Relaxed structures: Fm-3m Cs2PbCl6(111) on Fm-3m Cs2SnCl6(111)

1 cell of Cs2PbCl6(111) on 1 of Cs2SnCl6(111), with [01-1] along [10-1]; the film is strained by −0.9% and −0.9% in the plane and +0.8% along its normal. The learned potential PET-MAD placed the film on the substrate, for up to three pairs of terminations. DFT then relaxed up to 6 Å on each side of the interface, with the rest of the substrate held and the rest of the film rigid, and the same atoms of each slab alone.

The interface (48 Cl, 16 Cs, 4 Pb and 4 Sn atoms), relaxed in r2SCAN+rVV10:
72
Lattice="7.2744 0 0 -3.6372 6.2998 0 0 0 60.48" pbc="T T F"
Cl 1.733 1.007 7.782
Cl 5.534 1.004 7.785
Cs -0.001 4.2 7.768
Cl 3.634 4.295 7.78
Sn 7.271 0.001 9.182
Cl -0.002 1.998 10.615
Cl -1.909 5.303 10.614
Cl 1.906 5.302 10.614
Cs 3.64 2.105 10.714
Cs 0 0 13.685
Cl 3.637 0.098 13.755
Cl 1.904 3.101 13.755
Cl 5.371 3.101 13.755
Sn 3.637 2.1 15.17
Cl 1.904 1.099 16.586
Cl 5.371 1.099 16.586
Cl 3.637 4.102 16.586
Cs 0 4.2 16.655
Cs 3.637 2.1 19.625
Cl 0 2.198 19.694
Cl -1.734 5.201 19.694
Cl 1.734 5.201 19.694
Sn 0 4.2 21.11
Cl -1.734 3.199 22.525
Cl 1.734 3.199 22.525
Cl 0 6.202 22.525
Cs 0 0 22.595
Cs 0 4.197 25.575
Cl 1.731 0.998 25.653
Cl 5.539 0.998 25.652
Cl 3.636 4.296 25.651
Sn 3.635 6.296 27.07
Cl -0.002 1.998 28.486
Cl -1.906 5.295 28.484
Cl 1.902 5.294 28.485
Cs 3.635 2.095 28.565
Cs 3.635 6.29 31.544
Cl 3.636 0.018 31.59
Cl 1.84 3.124 31.592
Cl 5.428 3.126 31.592
Pb 3.635 2.088 33.065
Cl 1.84 1.049 34.533
Cl 5.432 1.053 34.534
Cl 3.632 4.162 34.535
Cs -0.002 4.187 34.575
Cl 0.027 2.125 37.601
Cs 3.634 2.085 37.564
Cl -1.808 5.193 37.595
Cl 1.771 5.239 37.601
Pb -0.005 4.188 39.078
Cl -1.773 3.131 40.557
Cl 1.795 3.18 40.56
Cl -0.041 6.248 40.559
Cs 3.631 6.286 40.594
Cl 1.771 1.039 43.641
Cl 5.467 0.993 43.636
Cs -0.004 4.185 43.605
Cl 3.664 4.225 43.641
Pb 3.632 6.288 45.118
Cl -0.041 2.048 46.6
Cs 3.631 2.086 46.635
Cl 1.865 5.231 46.598
Cl -1.842 5.28 46.601
Cs 3.631 6.287 49.628
Cl 3.642 0.022 49.708
Cl 1.839 3.11 49.703
Cl 5.411 3.122 49.709
Pb 3.627 2.084 51.204
Cl 1.825 1.034 52.648
Cs -0.003 4.187 52.6
Cl 3.618 4.17 52.647
Cl 5.434 1.049 52.655

The strained slab of Fm-3m Cs2PbCl6(111) alone (24 Cl, 8 Cs and 4 Pb atoms), relaxed in r2SCAN+rVV10:
36
Lattice="7.2744 0 0 -3.6372 6.2998 0 0 0 34.56" pbc="T T F"
Cl -0.009 6.291 6.749
Cl 1.811 3.131 6.753
Cl 5.44 3.135 6.751
Cs 3.629 6.283 6.821
Pb 3.628 2.085 8.177
Cl 1.845 1.05 9.684
Cl 5.414 1.056 9.684
Cl 3.624 4.145 9.686
Cs -0.009 4.184 9.759
Cs 3.631 2.08 12.743
Cl 0.024 2.12 12.78
Cl -1.81 5.188 12.774
Cl 1.768 5.234 12.78
Pb -0.008 4.183 14.257
Cl -1.776 3.126 15.737
Cl 1.792 3.175 15.739
Cl -0.044 6.243 15.739
Cs 3.628 6.28 15.773
Cl 1.768 1.034 18.821
Cl 5.464 0.988 18.815
Cs -0.007 4.18 18.784
Cl 3.661 4.22 18.82
Pb 3.629 6.283 20.297
Cl -0.044 2.043 21.779
Cs 3.628 2.081 21.814
Cl 1.862 5.226 21.777
Cl -1.845 5.275 21.78
Cs 3.629 6.282 24.807
Cl 3.639 0.017 24.887
Cl 1.836 3.105 24.883
Cl 5.408 3.117 24.888
Pb 3.625 2.079 26.383
Cl 1.822 1.029 27.827
Cl 5.431 1.044 27.834
Cs -0.006 4.182 27.779
Cl 3.615 4.165 27.826
